Relaxed point defects in BaAg2F4 (Pnma)

Each is one defect in a periodic cell, named by the atoms that it adds and removes. Nearby atoms may have rearranged, and its site needn't be the most stable one. Unless it was free, the lattice is the bulk crystal's, which may come from another functional.

F in place of one Ba atom (Ag24Ba11F49, charge -2, atomic moments summing to 1 μB), loosely relaxed in r2SCAN:
84
Lattice="9.9507 0 0 0 11.4733 0 0 0 11.859" pbc="T T T"
F 6.775 0.738 0.318
F 6.717 5.09 0.41
F 6.807 8.619 0.439
Ag 4.554 0.818 1.033
Ag 4.59 4.679 1.002
Ag 4.585 8.709 1.026
F 9.544 0.897 1.117
F 9.616 4.877 1.116
F 9.6 8.632 1.123
Ag 1.229 10.604 1.128
Ag 1.243 2.712 1.151
Ag 1.239 6.762 1.184
Ba 7.886 2.873 1.554
Ba 7.901 6.737 1.992
Ba 7.929 10.531 1.98
F 2.589 4.711 2.103
F 2.575 8.733 2.208
F 2.612 0.868 2.326
F 5.219 2.764 2.393
F 5.221 6.755 2.426
F 5.216 10.513 2.627
F 0.298 2.883 3.353
F 7.517 4.695 3.501
F 0.279 6.711 3.467
F 0.238 10.493 3.548
F 7.54 1.083 3.609
F 7.518 8.556 3.816
Ba 2.975 6.68 3.874
Ba 2.925 2.848 4.067
Ba 2.846 10.502 4.224
Ag 6.266 2.914 4.641
F 4.586 4.811 4.669
Ag 9.54 4.772 4.78
Ag 6.226 6.575 4.822
Ag 6.227 10.527 4.781
Ag 9.444 1.068 4.904
F 4.585 8.529 4.877
F 4.533 0.916 4.993
Ag 9.576 8.554 4.966
F 1.694 1.025 5.524
F 1.872 4.871 5.502
F 1.865 8.387 5.586
F 8.151 3.225 6.032
F 8.125 10.272 6.063
F 8.058 6.472 6.344
F 5.06 3.131 6.802
Ag 0.349 2.966 6.912
Ag 0.349 6.569 6.944
Ag 0.264 10.558 6.91
F 5.293 10.365 7.036
Ag 5.343 1.045 7.101
Ag 3.686 4.94 7.106
F 5.44 6.511 7.135
Ag 3.758 8.457 7.11
Ba 7.056 8.572 7.813
F 2.313 10.392 7.944
F 2.345 3.112 8.112
Ba 7.038 4.409 8.102
F 9.857 1.026 8.178
F 2.378 6.634 8.196
F 9.709 8.531 8.309
F 6.918 1.697 8.411
F 9.701 4.777 8.511
F 4.492 0.835 9.394
F 4.673 8.53 9.368
F 4.708 4.683 9.571
F 7.347 6.672 9.621
Ba 1.972 0.977 9.708
F 7.379 10.238 9.782
Ba 2.004 8.673 9.877
Ag 8.375 0.931 10.033
Ba 2.05 4.764 10.088
F 7.522 3.107 10.64
Ag 5.335 2.576 10.719
Ag 8.724 8.587 10.738
Ag 5.332 10.515 10.729
F 0.343 10.587 10.673
F 0.438 2.838 10.782
Ag 8.759 5.074 10.781
F 0.426 6.794 10.759
Ag 5.339 6.715 10.854
F 3.148 2.748 11.52
F 3.095 10.548 11.451
F 3.097 6.819 11.556

Ag in place of one F atom (Ag25Ba12F47, charge +2), loosely relaxed in r2SCAN:
84
Lattice="9.9507 0 0 0 11.4733 0 0 0 11.859" pbc="T T T"
F 6.73 4.609 0.366
F 6.73 8.771 0.365
F 6.762 0.955 0.458
Ag 4.561 0.953 1.044
Ag 4.604 4.784 1.01
Ag 4.603 8.601 1.013
Ag 1.205 2.803 1.103
F 9.577 4.674 1.07
Ag 1.201 6.691 1.093
F 9.576 8.706 1.07
Ag 1.204 10.579 1.103
F 9.561 0.955 1.166
Ba 7.895 6.688 1.617
Ba 7.911 2.849 2.009
F 2.614 4.736 2.046
F 2.612 8.644 2.048
Ba 7.913 10.536 2.007
F 2.592 0.955 2.231
F 5.257 6.691 2.469
F 5.243 2.547 2.959
F 5.242 10.823 2.951
F 0.243 6.685 3.292
F 0.165 2.889 3.582
F 7.636 4.975 3.571
F 7.642 8.407 3.565
F 0.164 10.491 3.58
F 7.667 0.953 3.881
Ba 2.855 6.691 3.875
Ba 2.74 2.968 3.96
Ba 2.74 10.415 3.965
Ag 5.537 0.944 4.73
F 4.423 4.828 4.791
Ag 6.179 6.688 4.766
F 4.42 8.551 4.792
Ag 6.366 3.589 4.889
Ag 9.542 4.933 4.899
Ag 9.543 8.447 4.897
Ag 6.369 9.776 4.889
Ag 9.688 0.955 5.032
F 2.092 0.956 5.496
F 1.788 4.848 5.581
F 1.786 8.532 5.58
F 8.104 2.95 6.317
F 8.046 6.695 6.329
F 8.102 10.437 6.316
F 5.386 10.681 6.825
F 5.391 2.731 6.852
Ag 0.372 2.987 6.948
Ag 0.371 10.398 6.947
Ag 3.777 0.969 7.037
Ag 0.336 6.692 7.032
F 5.369 6.694 7.028
Ag 3.714 4.837 7.094
Ag 3.713 8.551 7.094
Ba 7.136 0.954 7.882
F 2.422 2.905 8.008
Ba 6.98 4.797 7.98
Ba 6.978 8.597 7.976
F 2.423 10.479 8.004
F 2.379 6.692 8.149
F 9.781 0.956 8.212
F 9.639 4.796 8.433
F 9.638 8.593 8.432
F 4.735 0.951 9.274
F 4.674 4.728 9.372
F 4.672 8.656 9.368
F 7.358 2.827 9.739
F 7.357 10.558 9.739
Ba 2.038 0.949 9.821
F 7.317 6.696 9.828
Ba 1.994 4.767 9.944
Ba 1.993 8.622 9.943
F 0.365 2.791 10.693
Ag 8.713 4.696 10.72
Ag 8.713 8.688 10.72
F 0.363 10.592 10.695
Ag 8.703 0.955 10.761
Ag 5.303 2.801 10.825
F 0.315 6.693 10.76
Ag 5.244 6.694 10.763
Ag 5.302 10.58 10.824
F 3.107 2.812 11.49
F 3.102 6.694 11.488
F 3.107 10.57 11.493

Ag in place of one F atom (Ag25Ba12F47, charge +1, atomic moments summing to 0.6 μB), loosely relaxed in r2SCAN:
84
Lattice="9.9507 0 0 0 11.4733 0 0 0 11.859" pbc="T T T"
F 6.787 4.653 0.345
F 6.784 8.729 0.344
F 6.778 0.953 0.467
Ag 4.499 0.955 0.981
Ag 4.615 4.671 1.036
Ag 4.614 8.715 1.037
Ag 1.227 2.771 1.087
F 9.569 4.709 1.102
Ag 1.162 6.69 1.103
F 9.571 8.67 1.102
Ag 1.228 10.608 1.09
F 9.568 0.954 1.175
Ba 7.868 6.7 1.742
Ba 7.919 2.853 1.986
F 2.561 4.68 2.037
F 2.562 8.706 2.035
Ba 7.921 10.517 1.982
F 2.566 0.954 2.318
F 5.227 6.692 2.388
F 5.19 2.77 2.663
F 5.193 10.613 2.665
F 0.189 6.685 3.318
F 0.132 2.9 3.602
F 0.133 10.48 3.599
F 7.522 4.918 3.651
F 7.523 8.464 3.651
F 7.658 0.951 3.807
Ba 2.84 6.707 3.8
Ba 2.708 2.976 4.031
Ba 2.71 10.396 4.033
Ag 5.371 0.955 4.253
F 4.413 4.873 4.763
Ag 6.153 6.693 4.793
F 4.415 8.512 4.766
Ag 9.488 4.935 4.933
Ag 9.488 8.446 4.929
Ag 6.224 9.948 4.949
Ag 9.636 0.954 5.038
Ag 6.223 3.434 4.951
F 1.975 0.956 5.593
F 1.768 4.939 5.557
F 1.765 8.444 5.557
F 8.102 3.011 6.314
F 8.1 10.376 6.313
F 8.051 6.694 6.353
Ag 4.04 0.962 6.736
Ag 0.362 3.009 6.944
Ag 0.359 10.373 6.942
Ag 0.382 6.694 7.047
F 5.398 2.953 7.127
Ag 3.72 4.864 7.098
F 5.374 6.692 7.072
Ag 3.717 8.521 7.097
F 5.394 10.436 7.12
Ba 7.12 0.954 7.809
F 2.413 2.989 7.973
Ba 7.007 4.819 8.045
Ba 7.003 8.571 8.044
F 2.408 10.392 7.972
F 9.751 0.954 8.161
F 2.427 6.691 8.206
F 9.684 4.809 8.469
F 9.68 8.58 8.47
F 4.738 0.951 9.166
F 4.72 4.777 9.512
F 4.717 8.609 9.511
Ba 2.092 0.951 9.641
F 7.429 2.79 9.71
F 7.426 10.597 9.713
F 7.364 6.693 9.917
Ba 2.058 4.759 9.988
Ba 2.054 8.627 9.991
Ag 8.745 0.956 10.74
F 0.427 2.783 10.678
Ag 8.769 4.694 10.738
F 0.374 6.689 10.747
Ag 8.767 8.689 10.74
F 0.424 10.603 10.682
Ag 5.356 2.757 10.767
Ag 5.354 10.626 10.768
Ag 5.288 6.694 10.936
F 3.14 2.717 11.443
F 3.139 10.665 11.447
F 3.092 6.689 11.564

Ag in place of one Ba atom (Ag25Ba11F48, charge -1), loosely relaxed in r2SCAN:
84
Lattice="9.9507 0 0 0 11.4733 0 0 0 11.859" pbc="T T T"
F 6.791 0.952 0.36
F 6.83 4.836 0.396
F 6.833 8.554 0.389
Ag 4.592 0.957 1.039
F 9.531 0.954 0.99
Ag 4.617 4.763 1.003
Ag 4.618 8.628 1.001
Ag 1.204 2.836 1.138
F 9.576 4.795 1.122
F 9.574 8.592 1.117
Ag 1.205 10.55 1.137
Ag 1.231 6.693 1.162
Ba 7.922 2.874 1.886
Ba 7.919 10.514 1.893
Ba 7.93 6.691 1.989
F 2.574 0.955 2.177
F 2.597 4.768 2.15
F 2.596 8.618 2.15
F 5.252 2.871 2.471
F 5.249 6.698 2.462
F 5.25 10.518 2.469
F 0.272 2.841 3.451
F 0.278 6.692 3.499
F 0.272 10.538 3.452
F 7.596 0.956 3.688
F 7.589 4.753 3.788
F 7.586 8.633 3.785
Ba 2.941 2.866 4.023
Ba 2.961 6.69 3.979
Ba 2.943 10.521 4.027
F 4.576 0.955 4.749
Ag 6.241 2.775 4.819
F 4.59 4.781 4.812
Ag 6.198 6.693 4.794
F 4.588 8.604 4.813
Ag 6.237 10.608 4.816
Ag 9.59 4.731 4.926
Ag 9.586 8.653 4.93
Ag 9.566 0.956 4.974
F 1.887 0.958 5.589
F 1.851 4.807 5.553
F 1.851 8.575 5.552
F 8.085 2.755 6.332
F 8.1 6.69 6.28
F 8.091 10.609 6.318
Ag 0.359 6.696 6.942
Ag 0.32 2.837 6.99
F 5.354 2.879 7.042
F 5.352 10.505 7.041
Ag 0.322 10.551 6.996
Ag 3.932 0.957 7.112
Ag 3.76 4.78 7.079
F 5.387 6.689 7.058
Ag 3.758 8.601 7.08
Ba 7.031 4.696 7.85
Ba 7.028 8.675 7.846
Ag 6.963 0.956 7.884
F 2.376 2.887 8.087
F 2.39 6.693 8.09
F 2.376 10.5 8.088
F 9.705 0.959 8.378
F 9.71 4.798 8.383
F 9.703 8.592 8.386
F 4.666 0.957 9.432
F 4.7 4.788 9.399
F 4.699 8.596 9.399
F 7.373 6.694 9.651
F 7.354 10.455 9.742
F 7.36 2.95 9.767
Ba 1.985 0.957 9.876
Ba 2.048 4.788 9.921
Ba 2.042 8.599 9.913
Ag 8.551 0.961 10.483
F 0.39 2.888 10.73
Ag 8.719 4.805 10.712
Ag 8.716 8.59 10.703
F 0.387 10.5 10.729
Ag 5.324 2.836 10.789
F 0.396 6.694 10.753
Ag 5.363 6.693 10.81
Ag 5.324 10.553 10.786
F 3.111 2.859 11.495
F 3.137 6.696 11.51
F 3.111 10.527 11.494

Ba in place of one F atom (Ag24Ba13F47, charge +3), loosely relaxed in r2SCAN:
84
Lattice="9.9507 0 0 0 11.4733 0 0 0 11.859" pbc="T T T"
F 6.747 0.952 0.322
F 6.698 4.8 0.368
F 6.699 8.579 0.365
Ag 4.641 0.954 1.03
F 9.707 0.953 1.029
F 9.638 4.797 1.039
Ag 4.585 5.025 1.027
Ag 1.213 6.69 1.032
Ag 4.585 8.356 1.024
F 9.637 8.582 1.039
Ag 1.198 2.928 1.101
Ag 1.197 10.452 1.1
Ba 7.965 2.881 1.746
Ba 7.963 10.498 1.746
Ba 7.964 6.69 1.816
F 2.67 0.957 2.047
F 2.627 4.954 2.069
F 2.626 8.43 2.067
F 5.348 6.695 2.717
F 5.426 2.636 2.984
F 5.428 10.746 2.985
F 7.985 0.954 3.423
F 0.245 2.822 3.473
F 7.806 4.765 3.539
F 0.115 6.69 3.527
F 7.804 8.614 3.541
F 0.242 10.554 3.473
Ba 2.816 2.996 3.784
Ba 2.818 10.389 3.782
Ba 2.631 6.693 4.108
F 4.278 4.861 4.822
Ag 6.107 6.693 4.842
F 4.279 8.524 4.823
Ba 6.034 0.956 4.911
Ag 9.834 0.952 4.854
Ag 6.323 3.968 4.927
Ag 6.325 9.419 4.93
Ag 9.558 4.777 4.982
Ag 9.557 8.604 4.983
F 3.416 0.957 5.139
F 1.736 4.593 5.647
F 1.736 8.795 5.646
F 7.974 2.586 6.231
F 7.976 10.8 6.231
F 7.983 6.692 6.268
F 5.383 2.767 6.83
F 5.384 10.618 6.831
Ag 0.222 2.779 6.97
Ag 0.228 6.69 7.022
Ag 0.223 10.601 6.972
Ag 3.65 4.733 7.109
F 5.355 6.691 7.051
Ag 3.65 8.651 7.109
Ag 3.629 0.955 7.418
Ba 6.96 4.761 7.949
Ba 6.959 8.621 7.948
F 2.301 6.691 7.991
F 2.221 2.769 8.112
F 2.223 10.612 8.113
Ba 6.944 0.955 8.287
F 9.595 4.705 8.298
F 9.596 8.675 8.298
F 9.603 0.955 8.483
F 4.623 4.703 9.278
F 4.623 8.67 9.279
F 4.636 0.954 9.584
F 7.305 6.69 9.704
F 7.282 2.955 9.884
Ba 1.934 4.77 9.854
Ba 1.935 8.611 9.855
F 7.281 10.427 9.883
Ba 1.956 0.953 10.099
F 0.283 6.69 10.616
Ag 5.226 6.687 10.637
F 0.26 2.897 10.739
Ag 8.674 4.831 10.701
Ag 8.674 8.549 10.7
F 0.259 10.484 10.738
Ag 8.716 0.954 10.766
Ag 5.224 2.989 10.939
Ag 5.223 10.391 10.937
F 3.082 6.691 11.351
F 3.049 2.961 11.532
F 3.049 10.422 11.532

Ba in place of one Ag atom (Ag23Ba13F48, charge +1), loosely relaxed in r2SCAN:
84
Lattice="9.9507 0 0 0 11.4733 0 0 0 11.859" pbc="T T T"
F 6.86 0.955 0.318
F 6.813 4.848 0.386
F 6.813 8.532 0.384
Ag 4.693 0.957 0.954
Ag 4.599 4.921 1.018
Ag 4.598 8.467 1.015
F 9.627 0.954 1.084
Ag 1.21 6.692 1.147
Ag 1.166 3.038 1.154
F 9.528 4.849 1.152
F 9.526 8.533 1.151
Ag 1.164 10.344 1.152
F 2.597 0.957 1.863
Ba 7.918 2.875 1.888
Ba 7.916 10.506 1.886
Ba 7.9 6.692 2.051
F 2.575 4.938 2.186
F 2.573 8.449 2.187
F 5.259 2.906 2.339
F 5.256 10.48 2.338
F 5.213 6.698 2.616
F 0.27 2.862 3.413
F 0.27 10.516 3.412
F 0.255 6.693 3.65
F 7.533 0.954 3.706
Ba 2.963 2.886 3.746
Ba 2.961 10.502 3.746
F 7.562 4.709 3.82
F 7.56 8.674 3.821
Ba 2.896 6.691 4.146
F 4.576 0.956 4.666
Ag 6.236 2.843 4.738
Ag 6.236 10.541 4.738
F 4.571 4.692 4.838
Ag 6.173 6.694 4.792
F 4.569 8.695 4.838
Ag 9.555 0.954 4.873
Ag 9.619 4.705 4.913
Ag 9.619 8.679 4.913
F 1.853 0.959 5.32
F 1.901 4.554 5.604
F 1.901 8.827 5.606
F 8.099 6.692 6.23
F 8.161 2.789 6.271
F 8.161 10.592 6.274
Ag 0.328 6.692 6.897
Ag 0.4 2.854 7.007
F 5.381 6.691 7.023
Ag 0.398 10.532 7.008
Ba 3.701 0.956 7.128
F 5.498 2.783 7.069
Ag 3.765 4.799 7.065
Ag 3.766 8.583 7.066
F 5.496 10.599 7.07
Ba 7.051 4.775 7.806
Ba 7.048 8.607 7.807
Ba 7.238 0.955 7.982
F 2.345 6.692 7.979
F 2.32 2.735 8.35
F 9.687 4.786 8.335
F 9.685 8.6 8.335
F 2.317 10.65 8.348
F 9.827 0.96 8.537
F 4.668 4.768 9.255
F 4.667 8.608 9.256
F 4.681 0.956 9.583
F 7.341 6.69 9.616
F 7.355 2.929 9.731
F 7.352 10.454 9.732
Ba 1.983 4.81 9.89
Ba 1.982 8.575 9.889
Ba 1.982 0.956 10.408
Ag 8.731 0.957 10.748
Ag 8.676 4.854 10.715
F 0.348 6.692 10.735
Ag 5.333 6.691 10.724
Ag 8.675 8.529 10.714
F 0.31 2.951 10.796
Ag 5.326 2.989 10.845
F 0.308 10.434 10.795
Ag 5.324 10.395 10.844
F 3.143 6.694 11.43
F 3.12 3.07 11.582
F 3.119 10.313 11.581
